Relaxed structures from a DFT study of these cases:
- tricarbonyl(1,3-cyclohexadiene)ruthenium adsorbed on a full inhibitor layer of trimethoxy(propyl)silane (bound by Si(nPr)(OMe)3 → SiC6H15O3* + ½ H2; 1.9 per nm²) on bare Ru(0001)
- the reaction Ru(chd)(CO)3 → Ru(chd)(CO)2* + CO* (Ru(chd)(CO)3 = tricarbonyl(1,3-cyclohexadiene)ruthenium) at a full inhibitor layer of trimethoxy(propyl)silane (bound by Si(nPr)(OMe)3 → SiC6H15O3* + ½ H2; 1.9 per nm²) on bare Ru(0001)
- the reaction Ru(chd)(CO)3 → Ru(chd)(CO)3* (between the inhibitors; Ru(chd)(CO)3 = tricarbonyl(1,3-cyclohexadiene)ruthenium) at a full inhibitor layer of trimethoxy(propyl)silane (bound by Si(nPr)(OMe)3 → SiC6H15O3* + ½ H2; 1.9 per nm²) on bare Ru(0001)
- the reaction Ru(chd)(CO)3 → C9H7O3Ru* + H* (by C-H scission; Ru(chd)(CO)3 = tricarbonyl(1,3-cyclohexadiene)ruthenium) at a full inhibitor layer of trimethoxy(propyl)silane (bound by Si(nPr)(OMe)3 → SiC6H15O3* + ½ H2; 1.9 per nm²) on bare Ru(0001)
- the reaction [C6H15O3Si]* + Ru(chd)(CO)3 → [C6H15O3Si]Ru(chd)(CO)2* + CO (Ru(chd)(CO)3 = tricarbonyl(1,3-cyclohexadiene)ruthenium) at a full inhibitor layer of trimethoxy(propyl)silane (bound by Si(nPr)(OMe)3 → SiC6H15O3* + ½ H2; 1.9 per nm²) on bare Ru(0001)
- tricarbonyl(1,3-cyclohexadiene)ruthenium adsorbed on a full inhibitor layer of trimethoxy(propyl)silane (bound by Si(nPr)(OMe)3 → SiC6H15O3* + ½ H2; 1.9 per nm²), less one molecule per cell, on bare Ru(0001)
- the reaction Ru(chd)(CO)3 → Ru(chd)(CO)2* + CO* (Ru(chd)(CO)3 = tricarbonyl(1,3-cyclohexadiene)ruthenium) at a full inhibitor layer of trimethoxy(propyl)silane (bound by Si(nPr)(OMe)3 → SiC6H15O3* + ½ H2; 1.9 per nm²), less one molecule per cell, on bare Ru(0001)

They can include metastable forms and reference structures, such as a clean host or a free molecule. Learned potentials proposed many of the starting structures, and made any amorphous part.

A slab (C21H38O9Ru101Si2), relaxed in r2SCAN+rVV10 with the first 50 atoms held:
171
Lattice="13.485 0 0 -6.7425 11.6784 0 0 0 27.5" pbc="T T F"
Ru 0 1.557 6
Ru 2.697 1.557 6
Ru 5.394 1.557 6
Ru 8.091 1.557 6
Ru 10.788 1.557 6
Ru -1.349 3.893 6
Ru 1.348 3.893 6
Ru 4.045 3.893 6
Ru 6.742 3.893 6
Ru 9.439 3.893 6
Ru -2.697 6.229 6
Ru 0 6.229 6
Ru 2.697 6.229 6
Ru 5.394 6.229 6
Ru 8.091 6.229 6
Ru -4.046 8.564 6
Ru -1.349 8.564 6
Ru 1.348 8.564 6
Ru 4.045 8.564 6
Ru 6.742 8.564 6
Ru -5.394 10.9 6
Ru -2.697 10.9 6
Ru 0 10.9 6
Ru 2.697 10.9 6
Ru 5.394 10.9 6
Ru 1.348 0.779 8.126
Ru 4.045 0.779 8.126
Ru 6.742 0.779 8.126
Ru 9.439 0.779 8.126
Ru 12.136 0.779 8.126
Ru 0 3.114 8.126
Ru 2.697 3.114 8.126
Ru 5.394 3.114 8.126
Ru 8.091 3.114 8.126
Ru 10.788 3.114 8.126
Ru -1.349 5.45 8.126
Ru 1.348 5.45 8.126
Ru 4.045 5.45 8.126
Ru 6.742 5.45 8.126
Ru 9.439 5.45 8.126
Ru -2.697 7.786 8.126
Ru 0 7.786 8.126
Ru 2.697 7.786 8.126
Ru 5.394 7.786 8.126
Ru 8.091 7.786 8.126
Ru -4.046 10.121 8.126
Ru -1.349 10.121 8.126
Ru 1.348 10.121 8.126
Ru 4.045 10.121 8.126
Ru 6.742 10.121 8.126
Ru 5.4 1.554 10.245
Ru 6.741 3.895 10.247
Ru 9.441 3.895 10.249
Ru -2.693 6.224 10.243
Ru -1.348 8.569 10.247
Ru 4.045 8.566 10.246
Ru 6.744 8.56 10.243
Ru -2.697 10.898 10.245
Ru -0.002 1.553 10.254
Ru 2.692 1.56 10.253
Ru 8.088 1.554 10.259
Ru 10.789 1.556 10.257
Ru -1.346 3.894 10.252
Ru 1.347 3.895 10.268
Ru 4.043 3.895 10.259
Ru -0.003 6.227 10.253
Ru 2.698 6.23 10.263
Ru 5.393 6.229 10.253
Ru 8.088 6.231 10.258
Ru -4.052 8.567 10.256
Ru 1.348 8.562 10.258
Ru -5.391 10.9 10.257
Ru 0.004 10.908 10.252
Ru 2.695 10.899 10.27
Ru 5.392 10.903 10.255
Ru 1.362 0.762 12.297
Ru 4.008 0.781 12.291
Ru 6.709 0.809 12.349
Ru 12.142 0.761 12.284
Ru -0.005 3.087 12.344
Ru 2.719 3.094 12.286
Ru 5.369 3.129 12.313
Ru 10.769 3.115 12.275
Ru 8.107 3.154 12.291
Ru -1.386 5.47 12.343
Ru 1.371 5.468 12.349
Ru 4.071 5.464 12.302
Ru 6.739 5.459 12.307
Ru 9.41 5.452 12.29
Ru -2.72 7.806 12.309
Ru -0.003 7.802 12.274
Ru 2.73 7.79 12.287
Ru 5.384 7.775 12.3
Ru 8.084 7.771 12.293
Ru -4.02 10.136 12.296
Ru -1.376 10.113 12.281
Ru 1.342 10.093 12.343
Ru 4.07 10.104 12.29
Ru 6.738 10.118 12.327
Ru 9.467 0.793 12.35
H 5.445 2.839 14.404
H -2.628 7.531 14.383
H 7.244 10.425 14.419
C 6.454 0.884 14.511
C -1.612 5.607 14.498
O 9.401 0.74 14.6
O -0.091 3.164 14.603
O 1.259 5.521 14.632
O 1.228 10.168 14.587
H 5.624 0.181 14.687
H 7.994 3.242 14.663
H -0.901 7.646 14.742
H -2.507 5.019 14.754
H 0.369 1.2 14.974
H 3.089 6.356 15.002
H 7.472 6.666 15.032
C -1.796 7.046 14.968
H 2.864 8.968 15.039
Si 7.964 0.077 15.116
H 11.364 1.068 15.102
H 1.75 2.306 15.101
C 6.102 2.25 15.103
H 10.328 2.51 15.122
Si -0.137 4.757 15.122
H 1.272 8.184 15.099
C 6.896 9.606 15.074
C 0.686 2.186 15.323
H 3.018 4.606 15.276
C 1.819 9.097 15.34
H 4.861 10.357 15.304
C 10.375 1.446 15.377
C 2.474 5.547 15.403
H -4.635 8.791 15.38
C 7.278 3.127 15.496
C 5.584 9.606 15.609
H 5.282 6.733 15.67
C 7.808 8.675 15.67
H 6.954 4.135 15.764
H 5.44 2.123 15.972
C 7.358 7.262 15.953
H 7.828 2.7 16.341
H 10.184 1.292 16.44
H 0.509 2.283 16.394
C -2.177 7.24 16.436
C 5.9 7.235 16.428
H 1.757 9.314 16.407
H 2.237 5.714 16.454
H -2.39 8.291 16.646
C 5.358 8.636 16.632
O 8.178 0.028 16.745
H -3.069 6.658 16.683
H 8.02 6.814 16.699
O 0.05 4.697 16.755
O 2.692 0.217 17.033
H -1.367 6.916 17.092
C -4.978 11.224 17.122
H -1.956 4.249 17.158
H 4.417 8.707 17.17
Ru 7.005 10.05 17.227
H 6.193 0.316 17.329
H 5.8 6.662 17.352
C -0.965 4.206 17.622
C 0.368 11.499 17.661
H 0.16 10.431 17.78
H -0.757 3.171 17.907
C 5.901 11.353 18.089
H -0.981 4.819 18.524
H 7.406 0.23 18.627
O 11.968 0.466 18.576
C 7.554 8.989 18.715
O 7.87 8.289 19.566

A slab (C21H38O9Ru101Si2), relaxed in r2SCAN+rVV10 with the first 50 atoms held:
171
Lattice="13.485 0 0 -6.7425 11.6784 0 0 0 27.5" pbc="T T F"
Ru 0 1.557 6
Ru 2.697 1.557 6
Ru 5.394 1.557 6
Ru 8.091 1.557 6
Ru 10.788 1.557 6
Ru -1.349 3.893 6
Ru 1.348 3.893 6
Ru 4.045 3.893 6
Ru 6.742 3.893 6
Ru 9.439 3.893 6
Ru -2.697 6.229 6
Ru 0 6.229 6
Ru 2.697 6.229 6
Ru 5.394 6.229 6
Ru 8.091 6.229 6
Ru -4.046 8.564 6
Ru -1.349 8.564 6
Ru 1.348 8.564 6
Ru 4.045 8.564 6
Ru 6.742 8.564 6
Ru -5.394 10.9 6
Ru -2.697 10.9 6
Ru 0 10.9 6
Ru 2.697 10.9 6
Ru 5.394 10.9 6
Ru 1.348 0.779 8.126
Ru 4.045 0.779 8.126
Ru 6.742 0.779 8.126
Ru 9.439 0.779 8.126
Ru 12.136 0.779 8.126
Ru 0 3.114 8.126
Ru 2.697 3.114 8.126
Ru 5.394 3.114 8.126
Ru 8.091 3.114 8.126
Ru 10.788 3.114 8.126
Ru -1.349 5.45 8.126
Ru 1.348 5.45 8.126
Ru 4.045 5.45 8.126
Ru 6.742 5.45 8.126
Ru 9.439 5.45 8.126
Ru -2.697 7.786 8.126
Ru 0 7.786 8.126
Ru 2.697 7.786 8.126
Ru 5.394 7.786 8.126
Ru 8.091 7.786 8.126
Ru -4.046 10.121 8.126
Ru -1.349 10.121 8.126
Ru 1.348 10.121 8.126
Ru 4.045 10.121 8.126
Ru 6.742 10.121 8.126
Ru 2.695 1.552 10.248
Ru 5.401 1.556 10.248
Ru -1.344 3.891 10.244
Ru -2.69 6.218 10.245
Ru 5.388 6.217 10.231
Ru 8.078 6.228 10.238
Ru -1.346 8.571 10.238
Ru 4.024 8.579 10.213
Ru 6.749 8.572 10.231
Ru -2.696 10.908 10.241
Ru 0.005 10.906 10.249
Ru -0.008 1.548 10.256
Ru 8.086 1.554 10.264
Ru 10.784 1.558 10.255
Ru 1.344 3.891 10.261
Ru 4.04 3.898 10.259
Ru 6.742 3.906 10.257
Ru 9.444 3.892 10.257
Ru -0.003 6.221 10.25
Ru 2.699 6.231 10.262
Ru -4.055 8.568 10.263
Ru 1.345 8.561 10.255
Ru -5.408 10.893 10.269
Ru 2.689 10.913 10.275
Ru 5.407 10.902 10.262
Ru 4.048 0.802 12.284
Ru 6.707 0.804 12.345
Ru 9.458 0.802 12.342
Ru 12.121 0.795 12.287
Ru 0.005 3.079 12.346
Ru 2.717 3.089 12.278
Ru 5.367 3.133 12.303
Ru 8.102 3.113 12.29
Ru 10.8 3.096 12.274
Ru 4.054 5.437 12.296
Ru 9.458 5.431 12.307
Ru -1.363 5.456 12.334
Ru 1.373 5.46 12.339
Ru -2.676 7.811 12.284
Ru -0.005 7.799 12.265
Ru 2.693 7.773 12.263
Ru 5.369 7.789 12.298
Ru -1.371 10.113 12.268
Ru 1.323 10.096 12.328
Ru 4.045 10.124 12.304
Ru 1.357 0.8 12.35
Ru 6.678 5.465 12.407
Ru 8.11 7.813 12.351
Ru -3.972 10.103 12.359
Ru 6.778 10.088 12.47
C -5.327 10.943 13.746
C 8.01 6.302 13.757
C 4.912 8.656 14.089
H -2.648 7.479 14.332
O 8.947 5.741 14.393
O 4.031 9.452 14.43
C 6.481 0.882 14.508
H 5.493 2.837 14.46
H 8.114 3.156 14.467
C -1.532 5.614 14.486
O 9.378 0.727 14.577
O -0.064 3.188 14.622
O 1.35 5.501 14.621
H -0.906 7.683 14.624
Ru 6.515 7.715 14.631
O 1.207 10.126 14.567
H 5.622 0.217 14.692
H -2.404 5.006 14.756
H 1.563 8.124 14.838
H 3.323 5.998 14.9
C -1.769 7.058 14.899
O -5.039 10.997 14.915
H 1.592 1.976 14.964
Si 7.967 0.026 15.102
H 11.316 0.194 15.054
H 10.942 1.941 15.115
C 6.21 2.263 15.104
Si -0.065 4.781 15.124
H 0.014 1.228 15.239
H 2.955 4.279 15.161
C 10.57 0.94 15.347
C 7.436 3.121 15.346
C 2.593 5.3 15.32
C 0.59 2.143 15.367
C 1.353 9.003 15.452
H 7.174 4.155 15.562
H 0.419 8.847 15.998
H 6.728 10.184 15.962
H 5.655 2.165 16.051
H 2.175 9.174 16.146
H 8.05 2.728 16.164
H 5.528 5.624 16.284
H -4.839 8.588 16.287
C 6.502 9.167 16.254
H 10.341 0.848 16.41
H 0.652 2.418 16.42
H 2.444 5.493 16.383
C 5.821 6.664 16.417
C -2.115 7.306 16.366
C 7.613 8.282 16.388
H 7.96 6.129 16.484
C 7.223 6.921 16.516
H -2.326 8.366 16.538
H -3.002 6.733 16.648
H 3.858 7.475 16.643
O 1.442 11.648 16.73
O 0.123 4.746 16.761
H 4.513 9.668 16.874
H -1.289 7.008 17.016
C 4.826 7.535 17.147
H -1.901 4.48 17.216
C 5.312 8.987 17.174
H -0.593 11.578 17.207
C -0.906 4.296 17.632
C 0.392 11.416 17.657
H -0.802 3.224 17.829
H 0.443 10.39 18.031
H 4.669 7.147 18.163
H 5.611 9.281 18.187
H 7.252 0.423 18.499
H -0.819 4.834 18.576
